Relaxed surfaces of GaSc3O6 (Ia-3)

Miller indices refer to the conventional cell with roughly a = 9.7 Å. A slab's termination, or an adsorbate's site, needn't be the most stable one. Unless it was free, the lattice is the bulk crystal's, which may come from another functional.

A (110) slab (8 Ga, 48 O and 24 Sc atoms), relaxed in r2SCAN with the first 33 atoms held:
80
Lattice="8.3997 0 0 -2.7999 7.9193 0 0 0 27.4856" pbc="T T F"
O 6.2 5.598 11.149
Ga 1.4 1.98 11.201
Ga 4.2 5.939 11.201
O 2.199 6.281 11.254
O 1.948 0.052 11.523
O -0.601 1.764 11.471
Sc -1.186 3.809 11.463
Sc 1.613 4.799 12.654
O 4.748 7.182 12.71
O 4.748 0.685 12.8
O 3.737 4.727 12.762
Sc 3.986 2.668 12.916
Sc -1.613 6.627 12.916
O 1.863 2.725 13.032
O 6.011 3.119 13.069
O -0.411 4.891 13.122
Sc 6.786 1.141 13.177
O -0.601 7.794 14.308
O 1.863 5.961 14.361
Sc 3.986 6.09 14.369
Ga 4.2 0 14.63
O -0.411 2.187 14.578
Ga -1.4 3.96 14.63
O 6.011 5.732 14.683
Sc 1.613 1.829 14.892
O 3.737 1.958 14.9
O 6.2 0.125 14.952
O 6.011 3.028 16.139
Sc -1.186 6.778 16.083
O -0.411 4.8 16.191
O 3.737 5.194 16.229
Sc 7.213 1.292 16.345
Sc 1.613 5.252 16.345
O 5.062 3.857 7.451
O 7.532 1.982 7.562
O 3.163 1.485 7.664
Sc 1.108 2.197 7.686
O 2.521 6.493 7.682
Ga 6.95 3.941 7.975
O 0.574 4.075 8.033
Sc 4.431 5.725 8.039
Ga 1.395 7.9 8.042
O -1.875 5.829 8.115
Sc 4.368 2.788 9.049
O 0.394 6.926 9.343
O 5.163 0.877 9.421
O 0.941 1.249 9.398
Sc 1.591 5.245 9.384
Sc 7.192 1.261 9.481
O 3.602 4.674 9.574
O 6.381 3.219 9.676
Sc -1.639 7.031 9.724
O 4.66 7.129 9.661
O 0.846 3.93 10.845
O 3.374 2.211 10.903
Sc 3.959 0.151 11.003
O 0.827 0.727 16.506
O 1.862 3.187 16.537
O 0.864 7.247 16.497
Sc 3.98 3.133 16.576
O 6.167 6.118 17.725
Sc 6.788 4.082 17.802
O 3.666 7.833 17.751
O 3.371 1.652 18.018
Ga 1.36 1.972 18.13
O -0.599 2.324 18.104
Ga 4.201 5.929 18.107
O 2.207 5.694 18.319
O 4.73 4.005 18.44
Sc 1.602 7.782 18.426
O 0.904 0.682 19.433
Sc 7.235 0.725 19.446
Sc 3.923 2.661 19.639
O -0.839 4.686 19.591
Sc -1.634 6.647 19.612
O 1.999 3.231 19.74
Sc 1.061 5.011 19.815
O 5.315 1.249 19.878
O 4.701 6.637 19.891
O 0.446 6.957 19.852

A (111) slab (24 Ga, 144 O and 72 Sc atoms), relaxed in r2SCAN with the first 80 atoms held:
240
Lattice="13.7166 0 0 6.8583 11.8789 0 0 0 30.8773" pbc="T T F"
O 12.208 6.988 13.05
O 15.278 7.079 13.05
O 13.664 9.691 13.05
O 13.395 4.085 13.239
O 17.198 9.557 13.239
O 10.557 10.115 13.239
O 4.938 0.737 13.49
O 10.609 3.908 13.49
O 5.028 7.234 13.49
O 1.868 0.767 13.576
O 12.118 1.234 13.576
O 6.589 9.877 13.576
Sc 13.978 2.131 13.825
Sc 15.17 5.101 13.825
Sc 10.549 8.07 13.825
Sc 8.573 10.587 13.825
Sc 15.431 10.587 13.825
Sc 18.599 11.04 13.825
Ga 3.429 1.98 14.039
Ga 10.287 1.98 14.039
Ga 6.858 7.919 14.039
Ga 13.717 7.919 14.039
Sc 6.597 1.829 14.252
Sc 8.834 4.799 14.252
Sc 5.144 5.252 14.252
Sc 12.002 5.252 14.252
Sc 16.884 7.768 14.252
Sc 12.264 10.738 14.252
O 8.457 2.725 14.502
O 4.99 3.192 14.502
O 7.128 5.961 14.502
O 9.965 0.052 14.587
O 1.921 3.223 14.587
O 8.689 8.604 14.587
O 16.876 5.723 14.838
O 10.235 6.281 14.838
O 14.039 11.753 14.838
O 13.769 6.147 15.028
O 12.156 8.76 15.028
O 15.225 8.851 15.028
O 13.664 1.772 15.85
O 19.066 10.947 15.85
O 8.419 11.038 15.85
O 3.482 1.638 16.039
O 10.557 2.196 16.039
O 6.536 8.045 16.039
O 11.796 4.697 16.29
O 17.468 7.867 16.29
O 11.886 11.194 16.29
O 6.589 1.958 16.376
O 8.727 4.727 16.376
O 5.26 5.194 16.376
Sc 10.549 0.151 16.625
Sc 1.715 2.668 16.625
Sc 8.573 2.668 16.625
Sc 4.882 3.121 16.625
Sc 7.12 6.09 16.625
Sc 8.311 9.06 16.625
Ga 0 0 16.839
Ga 6.858 0 16.839
Ga 3.429 5.939 16.839
Ga 10.287 5.939 16.839
Sc 12.264 2.819 17.052
Sc 13.455 5.788 17.052
Sc 15.693 8.758 17.052
Sc 12.002 9.211 17.052
Sc 18.86 9.211 17.052
Sc 10.026 11.728 17.052
O 15.315 6.685 17.302
O 11.848 7.152 17.302
O 13.986 9.921 17.302
O 8.689 0.685 17.387
O 3.107 4.012 17.387
O 8.779 7.182 17.387
O 14.039 3.834 17.638
O 10.018 9.683 17.638
O 17.093 10.241 17.638
O 12.156 0.841 17.827
O 1.509 0.931 17.827
O 6.911 10.107 17.827
O 13.703 1.812 7.47
O 8.435 10.985 7.47
O 19.012 10.961 7.47
O 3.476 1.8 7.771
O 10.42 2.11 7.771
O 6.68 7.969 7.771
O 6.637 2.005 7.855
O 8.662 4.745 7.855
O 5.276 5.129 7.855
O 11.667 4.78 8.03
O 17.46 7.714 8.03
O 12.023 11.264 8.03
Ga 0 0 8.096
Sc 8.567 2.716 8.209
Sc 4.927 3.102 8.209
Sc 7.082 6.061 8.209
Sc 10.642 0.145 8.345
Sc 1.663 2.59 8.345
Sc 8.27 9.144 8.345
Sc 12.201 2.81 8.529
Sc 18.899 9.161 8.529
Sc 10.05 11.787 8.529
Ga 6.715 0.224 8.593
Ga 10.165 5.703 8.593
Ga 3.695 5.951 8.593
Sc 13.336 5.771 8.783
Sc 15.767 8.664 8.783
Sc 12.047 9.323 8.783
O 8.584 0.608 8.941
O 3.093 4.141 8.941
O 15.138 6.698 8.866
O 8.898 7.13 8.941
O 11.948 7.299 8.866
O 14.064 9.761 8.866
O 13.991 3.837 9.26
O 10.044 9.723 9.26
O 17.115 10.198 9.26
O 1.561 0.94 9.451
O 12.122 0.882 9.451
O 6.892 10.057 9.451
O 5.335 3.019 10.213
O 8.434 3.111 10.213
O 6.805 5.749 10.213
O 6.537 0.102 10.522
O 10.359 5.61 10.522
O 3.678 6.166 10.522
O 11.868 3.277 10.709
O 18.661 8.639 10.709
O 10.621 11.842 10.709
O 13.378 5.9 10.805
O 15.634 8.636 10.805
O 12.137 9.222 10.805
Sc 8.326 1.132 11.021
Sc 3.676 4.102 11.021
Sc 8.573 6.644 11.021
Sc 15.385 6.582 11.023
Sc 11.725 7.143 11.023
Sc 14.04 10.032 11.023
Ga 13.673 3.917 11.24
Ga 6.858 3.96 11.241
Ga 17.204 9.882 11.24
Ga 10.273 9.958 11.24
Sc 1.977 0.82 11.436
Sc 12.018 1.302 11.436
Sc 6.58 9.757 11.436
Sc 5.116 1.293 11.471
Sc 10.039 3.784 11.471
Sc 5.42 6.802 11.471
O 13.989 1.996 11.708
O 8.45 10.645 11.708
O 18.71 11.117 11.708
O 15.522 4.633 11.776
O 9.968 7.998 11.776
O 15.659 11.126 11.776
O 10.003 1.754 12.048
O 3.376 2.339 12.048
O 7.196 7.786 12.048
O 6.916 2.201 12.213
O 5.307 4.789 12.213
O 8.352 4.888 12.213
O 5.364 3.031 18.664
O 8.41 3.13 18.664
O 6.801 5.718 18.664
O 6.521 0.133 18.829
O 10.341 5.58 18.829
O 3.714 6.165 18.829
O 11.911 3.286 19.102
O 18.632 8.672 19.102
O 10.607 11.8 19.102
O 13.444 5.923 19.169
O 15.582 8.681 19.169
O 12.124 9.154 19.169
Sc 8.296 1.118 19.406
Sc 3.678 4.135 19.406
Sc 8.6 6.626 19.406
Sc 15.415 6.618 19.441
Sc 11.74 7.099 19.441
Sc 13.995 10.041 19.441
Ga 6.858 3.96 19.636
Ga 13.76 4.002 19.637
Ga 10.302 9.84 19.637
Ga 17.087 9.916 19.637
Sc 1.992 0.776 19.855
Sc 5.144 1.275 19.857
Sc 12.048 1.337 19.855
Sc 10.041 3.817 19.857
Sc 5.39 6.787 19.857
Sc 6.534 9.766 19.855
O 14.055 2.019 20.072
O 8.438 10.576 20.072
O 18.657 11.163 20.072
O 15.566 4.642 20.168
O 9.954 7.957 20.168
O 15.63 11.159 20.168
O 10.038 1.753 20.355
O 3.357 2.309 20.355
O 7.179 7.817 20.355
O 6.911 2.171 20.664
O 5.282 4.808 20.664
O 8.381 4.9 20.664
O 12.156 6.979 21.427
O 15.311 7.038 21.427
O 13.683 9.741 21.427
O 13.442 4.082 21.617
O 17.177 9.6 21.617
O 10.531 10.076 21.617
O 4.818 0.79 21.937
O 10.624 3.778 21.937
O 5.133 7.311 21.937
O 1.769 0.62 22.011
O 12.296 1.222 22.011
O 6.511 10.037 22.011
Sc 14.097 2.148 22.094
Sc 8.528 10.475 22.094
Sc 18.524 11.135 22.094
Ga 10.022 1.968 22.285
Ga 3.552 2.216 22.285
Sc 15.233 5.109 22.348
Ga 7.001 7.695 22.285
Sc 10.525 8.012 22.348
Sc 15.392 10.637 22.348
Sc 12.054 5.33 22.532
Sc 16.791 7.774 22.532
Sc 12.305 10.654 22.532
Sc 6.635 1.858 22.669
Sc 8.79 4.817 22.669
Sc 5.15 5.204 22.669
O 9.973 0.206 22.848
O 2.05 3.139 22.848
Ga 13.717 7.919 22.782
O 8.552 8.534 22.848
O 8.441 2.791 23.022
O 5.055 3.174 23.022
O 7.08 5.914 23.022
O 17.013 5.809 23.106
O 10.241 6.119 23.106
O 13.895 11.829 23.106
O 13.73 6.107 23.407
O 12.14 8.814 23.407
O 15.279 8.837 23.407
